Relaxed point defects in Ag8In3 (C2/m)

Each is one defect in a periodic cell, named by the atoms that it adds and removes. Nearby atoms may have rearranged, and its site needn't be the most stable one. Unless it was free, the lattice is the bulk crystal's, which may come from another functional.

One In vacancy (Ag40In14), relaxed in r2SCAN:
54
Lattice="2.7135 0 -10.3984 12.0502 0 -10.5023 0.7586 -10.4997 -20.745" pbc="T T T"
Ag 13.752 -8.454 -33.182
Ag 10.944 -8.409 -32.16
In 12.806 -6.322 -31.25
In 8.138 -8.43 -31.218
Ag 11.875 -8.43 -29.352
Ag 9.087 -8.425 -28.38
Ag 13.742 -6.31 -28.447
In 6.257 -8.411 -27.457
In 10.905 -6.317 -27.532
Ag 12.839 -4.217 -26.553
Ag 8.17 -6.283 -26.501
Ag 3.502 -8.415 -26.416
Ag 10.082 -8.412 -25.521
In 11.993 -6.353 -24.574
In 7.307 -8.413 -24.529
Ag 9.15 -6.296 -23.664
Ag 4.449 -8.457 -23.639
Ag 11.023 -4.213 -22.753
Ag 6.354 -6.286 -22.701
Ag 12.899 -2.091 -21.813
Ag 3.578 -6.322 -21.688
Ag 8.246 -4.177 -21.74
Ag 11.943 -4.193 -19.964
Ag 7.274 -6.307 -19.912
Ag 2.622 -8.419 -19.85
Ag 9.17 -4.194 -18.954
Ag 4.502 -6.305 -18.902
Ag 6.36 -4.19 -17.997
Ag 11.042 -2.074 -18.033
In 3.523 -4.182 -17.082
In 8.212 -2.088 -17.11
In 12.941 0 -16.979
Ag 5.457 -2.085 -16.069
Ag 10.164 0 -16.12
Ag 12.036 -2.087 -15.174
Ag 2.691 -6.293 -15.097
Ag 7.36 -4.207 -15.149
In 9.262 -2.086 -14.182
In 4.611 -4.147 -14.123
Ag 6.404 -2.042 -13.293
Ag 11.155 0 -13.334
Ag 1.768 -4.204 -13.214
Ag 8.273 0 -12.366
Ag 3.657 -2.046 -12.334
Ag 5.492 0 -11.445
In 7.379 -2.07 -10.473
In 2.711 -4.177 -10.401
Ag 4.577 -2.081 -9.503
Ag 9.256 0 -9.523
Ag 1.78 -2.07 -8.503
Ag 6.464 0 -8.544
Ag 3.639 0 -7.57
Ag 4.571 0 -4.736
In 0.013 0 -0.031
